Relaxed structures: amorphous Al40.5Si34.5Sr15Ti10 oxide

A learned potential made each cell by melting and quenching, and set its density. DFT then relaxed only the atoms.

A cell of the glass (Al12O49Si10Sr5Ti3), relaxed in r2SCAN:
79
Lattice="10.3613 0 0 0 10.3613 0 0 0 10.3613" pbc="T T T"
Al 5.395 0.333 0.405
Al 1.712 4.809 0.402
O 7.701 4.901 0.411
O 1.872 1.677 0.502
O 4.55 1.827 0.584
Si 2.373 7.642 0.675
O 3.212 3.981 0.839
Sr 7.963 8.765 0.933
Al 0.179 2.135 1.037
O 0.389 3.899 1.035
Si 3.162 2.398 1.198
O 1.704 6.322 1.321
O 2.781 8.752 1.805
O 5.569 9.648 1.834
Al 7.806 5.279 2.117
O 8.803 6.779 2.376
O 10.17 1.691 2.643
O 6.185 5.551 2.72
O 3.031 2.311 2.796
Ti 4.207 9.086 2.89
O 9.34 9.494 2.856
O 8.531 4.251 3.357
Sr 0.642 4.831 3.392
O 4.638 7.459 3.548
Ti 9.253 7.922 3.715
Al 9.403 0.674 3.8
Si 5.212 5.981 3.908
O 3.885 0.159 4.003
Si 3.103 1.58 4.248
O 8.005 1.721 4.31
O 4.147 4.945 4.415
O 7.578 8.183 4.413
Si 8.416 3.263 4.643
O 0.324 7.168 4.56
O 1.616 1.454 4.822
O 3.978 2.507 5.245
O 9.936 3.366 5.288
O 6.111 6.301 5.416
O 9.518 10.262 5.446
O 7.265 3.717 5.717
Si 6.669 7.875 5.676
O 5.44 8.936 5.72
O 2.756 8.323 5.789
Al 3.482 4.161 5.927
O 2.063 5.425 5.854
Al 1.534 7.104 5.851
Sr 5.945 1.275 6.008
Al 0.851 2.398 6.049
Al 6.363 4.886 6.618
Si 3.999 8.956 6.58
O 2.031 3.353 6.944
Si 9.646 0.171 7.03
O 7.491 7.91 7.023
O 3.86 0.099 7.063
O 4.793 4.39 7.156
O 0.254 1.43 7.327
O 0.725 6.83 7.425
Ti 1.113 4.918 7.69
O 8.227 0.566 7.814
O 4.309 7.89 7.82
O 0.056 9.383 7.846
O 7.215 5.417 8.122
O 9.889 4.468 8.435
Al 7.543 7.129 8.544
Al 0.174 7.897 8.708
Sr 2.085 0.386 8.752
O 7.494 2.816 8.965
O 2.143 5.139 9.106
Al 8.312 4.361 9.211
Si 8.106 1.355 9.293
O 8.994 7.49 9.409
Si 4.711 8.148 9.365
O 6.239 7.652 9.62
O 4.414 9.683 9.731
Sr 5.068 4.678 9.755
O 1.432 8.314 9.895
O 7.023 0.466 10.145
O 9.483 1.416 10.142
O 3.809 7.164 10.325

A cell of the glass (Al12O50Si11Sr4Ti3), relaxed in r2SCAN:
80
Lattice="10.3805 0 0 0 10.3805 0 0 0 10.3805" pbc="T T T"
O 7.886 6.751 0.239
O 2.407 7.41 0.252
O 4.022 1.151 0.938
O 0.493 9.61 1.055
O 5.399 5.641 1.226
O 10.303 6.907 1.367
Al 1.257 8.062 1.429
Al 9.806 0.514 1.716
Sr 0.963 4.614 1.655
Si 8.705 6.77 1.656
O 0.221 2.115 1.791
O 3.577 3.556 1.925
Si 3.859 1.991 2.292
Al 4.317 5.063 2.418
O 8.248 0.33 2.511
O 8.645 5.412 2.521
O 8.154 8.062 2.566
Sr 7.309 3.397 2.712
O 2.914 5.964 2.932
O 2.574 1.453 3.116
O 1.664 8.189 3.112
O 5.193 1.853 3.234
Si 1.03 1.941 3.253
Si 7.92 9.443 3.424
O 0.249 0.585 3.716
O 5.276 4.773 3.857
Si 2.704 7.263 3.89
O 0.941 3.372 3.961
O 6.383 9.744 4.096
O 4.018 8.049 4.355
Al 5.996 1.132 4.593
O 6.606 7.027 4.579
O 8.82 9.255 4.755
O 7.447 2.042 4.855
Si 6.127 5.529 4.972
Sr 9.067 6.712 5.007
Al 5.57 8.368 4.961
O 7.519 4.713 5.091
Al 10.28 10.137 5.235
O 2.034 6.617 5.286
O 0.775 8.794 5.892
Al 7.79 3.258 6.068
Sr 1.862 4.128 6.067
O 5.204 0.858 6.185
O 0.015 0.988 6.455
O 4.094 3.237 6.467
O 5.425 5.745 6.451
Si 1.457 7.536 6.56
O 5.831 8.526 6.725
O 9.312 3.783 6.777
O 2.583 1.294 6.964
O 0.307 6.476 7.093
Si 4.118 1.75 7.272
O 6.572 3.21 7.309
O 7.982 6.929 7.456
Al 5.931 10.115 7.472
Si 1.095 1.246 7.613
Al 6.201 6.917 7.662
O 2.582 7.849 7.658
Ti 5.179 4.18 7.851
O 7.431 0.223 8.194
O 0.853 2.811 8.164
Si 9.741 3.507 8.31
O 4.629 0.377 8.454
Ti 9.402 6.615 8.519
O 3.562 5.422 8.621
O 1.044 0.228 8.819
O 4.355 2.676 8.765
O 6.325 5.356 8.803
O 8.724 2.491 9.019
Ti 3.396 7.085 9.131
O 9.959 8.15 9.145
O 9.859 4.871 9.193
O 5.304 7.532 9.209
Si 7.878 1.173 9.428
Al 10.329 9.716 9.745
Al 4.916 1.405 9.898
O 8.991 0.364 10.344
O 6.605 1.625 10.308
Al 6.208 6.306 10.282

A cell of the glass (Al12O49Si10Sr5Ti3), relaxed in r2SCAN:
79
Lattice="10.3613 0 0 0 10.3613 0 0 0 10.3613" pbc="T T T"
O 7.069 5.617 0.016
O 1.791 4.245 0.111
O 1.223 9.516 0.067
O 0.297 1.676 0.289
O 3.724 8.093 0.273
O 6.33 8.379 0.288
O 4.623 0.228 0.503
Al 0.278 3.447 0.543
O 8.668 9.441 0.632
Si 4.832 9.057 0.891
Al 6.757 6.771 1.284
Sr 8.53 1.439 1.439
Sr 3.907 4.124 1.664
O 0.556 7.587 1.904
Al 9.38 8.447 1.978
O 5.348 6.243 2.197
O 8.154 7.189 2.24
O 10.185 3.492 2.282
O 4.974 8.986 2.495
O 1.833 5.368 2.848
O 2.321 2.443 2.979
Si 1.452 6.948 3.069
O 9.635 9.863 3.109
Al 4.634 7.444 3.304
O 2.864 7.681 3.342
Ti 1.194 3.73 3.522
Sr 2.453 10.293 3.567
O 7.884 1.275 3.826
O 5.289 2.688 4.141
Sr 8.637 5.607 4.341
O 0.469 7.229 4.408
Si 8.689 10.297 4.381
O 7.658 9.119 4.637
Al 6.836 2.26 4.829
O 5.322 7.315 4.894
O 2.721 3.885 5.142
O 0.263 4.361 5.063
Ti 4.028 2.676 5.467
O 7.598 3.706 5.457
O 3.625 0.838 5.559
Al 6.655 8.16 5.632
O 9.497 0.316 5.746
O 1.813 9.127 5.767
Si 1.078 7.689 5.895
Al 1.576 4.73 6.198
O 2.086 6.455 6.217
O 7.741 6.928 6.353
O 6.797 1.508 6.511
O 1.351 1.368 6.612
Si 10.158 1.129 7.015
Al 7.731 2.993 7.048
O 4.728 3.393 6.954
O 10.186 7.596 6.951
O 5.929 8.985 6.959
Ti 2.712 0.16 7.103
Sr 4.189 7.18 7.243
O 9.313 2.433 7.393
Al 6.123 0.223 7.564
Si 8.78 7.095 7.589
O 1.611 4.361 7.874
O 4.503 0.717 7.991
O 2.782 8.972 8.14
O 8.893 5.647 8.335
O 10.287 0.231 8.394
O 6.951 3.88 8.459
Al 5.032 3.836 8.61
O 8.233 8.094 8.739
O 3.917 5.181 8.968
O 7.073 0.11 9.088
O 2.331 1.118 9.084
Si 2.237 5.123 9.142
O 1.782 6.654 9.308
Si 8.04 4.775 9.422
Al 4.035 1.234 9.589
Si 0.914 0.537 9.673
Al 2.247 8.277 9.711
Si 7.62 9.142 9.793
O 4.678 2.808 9.965
O 9.034 3.803 10.222

A cell of the glass (Al12O48Si10Sr4Ti3), relaxed in r2SCAN:
77
Lattice="10.2376 0 0 0 10.2376 0 0 0 10.2376" pbc="T T T"
O 9.292 4.648 0.021
O 6.652 3.545 0.175
Si 4.107 7.941 0.47
O 8.209 1.275 0.625
O 7.332 6.506 0.637
O 5.369 1.229 0.718
Al 0.518 3.768 1.01
O 1.988 4.906 1.248
O 3.915 9.305 1.302
O 0.71 2.153 1.581
Sr 4.467 3.7 1.582
O 4.208 6.709 1.575
Si 4.505 0.462 1.883
O 1.122 9.958 1.928
O 8.79 8.826 2.063
O 3.179 1.436 2.154
Ti 7.709 7.434 2.215
Si 1.573 1.158 2.511
O 0.045 4.493 2.611
O 0.921 7.216 2.681
Al 0.211 8.742 2.842
Al 1.506 5.655 2.88
O 6.11 7.906 2.887
Si 4.911 6.807 3.112
Sr 8.03 0.866 3.236
O 5.343 0.411 3.259
O 5.549 5.313 3.282
O 8.351 6.192 3.296
O 7.885 3.628 3.473
Si 9.031 4.757 3.59
O 1.254 1.446 4.064
O 3.9 7.226 4.25
O 2.35 5.092 4.283
O 9.967 9.512 4.318
O 5.347 2.85 4.402
Al 6.412 4.176 4.353
Al 5.244 1.188 4.915
O 9.715 4.932 5.024
Al 0.306 0.51 5.352
O 6.818 0.715 5.601
O 9.198 1.682 5.713
Sr 1.206 3.365 5.66
Ti 3.26 6.167 5.747
O 7.144 4.887 5.863
O 3.95 0.746 5.969
Al 8.776 5.458 6.389
Si 8.045 0.928 6.636
O 4.856 6.203 6.584
O 1.387 0.869 6.689
O 2.279 7.277 6.724
O 9.005 7.096 6.845
O 2.906 4.437 6.874
O 8.934 9.788 6.892
Si 2.939 0.747 7.214
Al 5.999 5.094 7.201
O 9.425 4.316 7.558
O 5.322 3.582 7.676
Si 9.183 8.406 7.743
Si 3.744 3.635 8.006
O 7.615 1.492 8.123
O 3.191 2.101 8.131
Al 2.089 8.196 8.185
O 2.95 9.716 8.217
O 0.4 8.628 8.452
O 6.97 5.751 8.554
Si 0.032 4.484 8.883
O 1.03 5.732 8.906
O 8.073 8.464 8.919
Al 6.853 7.371 9.346
O 3.624 4.447 9.449
O 0.772 3.177 9.486
O 5.35 8.052 9.729
Sr 0.182 0.65 9.759
O 2.828 7.412 9.77
Ti 6.893 1.772 9.9
Al 2.433 5.64 9.912
Al 7.573 4.945 10.06

A cell of the glass (Al12O48Si10Sr4Ti3), relaxed in r2SCAN:
77
Lattice="10.2376 0 0 0 10.2376 0 0 0 10.2376" pbc="T T T"
O 4.193 8.627 0.125
Al 2.649 7.749 0.472
O 9.036 8.353 0.471
Ti 7.895 6.792 0.588
O 4.229 3.009 0.664
O 1.374 8.912 0.68
O 5.4 0.468 0.755
O 6.654 5.179 0.84
Al 5.754 2.178 0.901
O 1.881 2.053 1.334
O 9.331 5.774 1.332
Si 10.143 8.986 1.415
O 9.761 0.361 1.525
O 6.578 7.842 1.524
Si 3.026 3.17 1.723
O 2.393 4.658 1.663
Al 4.939 8.245 1.834
O 3.399 7.253 1.997
O 6.401 2.944 2.325
Si 6.337 4.561 2.301
Ti 0.373 1.773 2.412
O 9.718 3.263 2.727
Al 3.327 5.657 2.752
Al 9.296 4.935 2.853
O 4.997 5.225 2.873
O 10.063 8.432 2.915
Sr 7.544 9.564 3.166
O 3.454 2.975 3.312
O 7.533 5.118 3.366
O 5.094 9.075 3.363
O 0.881 1.069 3.941
O 10.224 5.762 4.161
O 2.737 5.399 4.413
Al 9.805 7.507 4.36
O 8.074 7.565 4.553
Al 7.049 6.178 4.788
Si 3.294 3.48 4.878
Al 4.811 8.448 4.937
O 5.436 6.801 5.113
O 1.64 3.373 5.29
O 3.218 7.819 5.403
Al 1.581 1.463 5.493
Al 1.059 5.063 5.492
O 3.407 1.931 5.616
O 0.567 8.141 5.615
O 8.544 2.714 5.797
O 4.358 4.253 5.823
Al 3.935 5.982 5.818
O 8.014 0.111 5.861
O 7.358 5.134 6.149
O 5.309 9.624 6.145
O 2.354 10.149 6.127
Si 1.983 8.59 6.163
Si 8.946 1.291 6.474
Si 8.526 4.145 6.586
O 0.291 1.257 6.735
O 9.975 4.803 6.678
Ti 4.243 0.803 6.838
O 2.064 5.762 6.849
Al 6.745 0.096 7.193
O 5.737 1.62 7.15
O 4.268 6.438 7.639
O 2.149 8.205 7.757
O 8.269 1.139 8.018
Si 2.719 6.687 8.017
O 8.156 3.759 8.143
Sr 6.03 4.963 8.647
O 3.762 0.445 8.706
O 6.178 9.565 8.676
Si 8.302 2.417 9.102
O 7.976 6.378 9.149
Sr 1.207 0.753 9.36
Sr 10.197 5.07 9.374
O 2.298 6.447 9.565
Si 4.945 9.942 9.63
O 9.767 2.535 9.72
O 6.938 2.444 9.896

A cell of the glass (Al12O49Si10Sr5Ti3), relaxed in r2SCAN:
79
Lattice="10.3613 0 0 0 10.3613 0 0 0 10.3613" pbc="T T T"
Si 6.924 0.243 0.238
O 5.993 9.225 0.239
O 0.707 0.072 0.386
O 2.991 3.238 0.54
Ti 1.673 2.015 0.556
O 2.334 7.53 0.812
O 0.015 2.927 1.074
Si 5.012 5.368 1.136
O 5.798 6.775 1.08
O 9.076 7.153 1.241
O 7.109 0.399 1.867
O 3.579 5.526 1.951
O 5.878 4.34 2.069
Si 2.484 6.759 2.215
O 1.76 1.597 2.328
Sr 0.054 9.336 2.46
O 1.013 6.232 2.644
Al 9.567 6.212 2.668
Al 0.18 2.389 2.786
O 8.499 4.839 2.782
Sr 5.637 8.833 2.834
Sr 3.439 3.261 3.037
O 9.46 1.127 3.228
Si 7.074 4.265 3.242
O 3.259 7.702 3.304
Al 7.725 1.13 3.361
O 7.124 2.722 3.622
O 0.775 3.601 3.854
O 9.21 7.396 3.932
O 6.464 5.175 4.479
O 3.824 10.016 4.514
O 7.082 10.287 4.514
O 1.123 8.672 4.724
Al 2.862 8.526 4.858
O 4.207 2.291 5.095
O 2.844 4.424 5.216
Si 1.237 4.241 5.261
Ti 10.324 7.393 5.364
Si 4.069 0.795 5.643
O 0.502 5.633 5.589
Si 6.294 5.086 6.102
Si 6.939 10.181 6.146
Al 4.153 3.729 6.257
O 0.956 3.076 6.412
O 3.323 7.923 6.389
O 5.418 0.419 6.503
O 4.764 5.574 6.531
O 5.992 3.559 6.558
O 2.856 0.851 6.749
O 6.838 8.657 6.669
O 9.467 7.881 6.83
O 7.421 5.832 6.933
O 8.028 0.659 6.954
Al 7.879 7.459 7.367
Al 3.945 6.8 7.519
Ti 1.787 2.128 7.662
O 3.394 3.304 7.844
O 0.347 0.612 8.157
Al 8.916 0.872 8.426
Sr 4.441 10.019 8.635
O 2.741 5.975 8.701
O 5.017 7.57 8.66
O 8.862 2.526 8.932
Sr 6.659 3.447 8.928
O 2.027 8.87 8.859
O 1.192 3.367 9.186
O 7.799 7.277 9.233
Si 1.299 10.222 9.282
O 2.492 1.038 9.362
Al 3.087 4.259 9.365
O 0.116 6.921 9.388
Al 1.788 7.259 9.531
Al 9.874 3.568 9.838
O 8.285 10.295 9.777
O 6.014 1.337 9.859
Al 6.152 7.62 9.937
O 4.781 4.786 10.005
O 8.856 4.98 10.011
Si 9.095 6.584 10.085
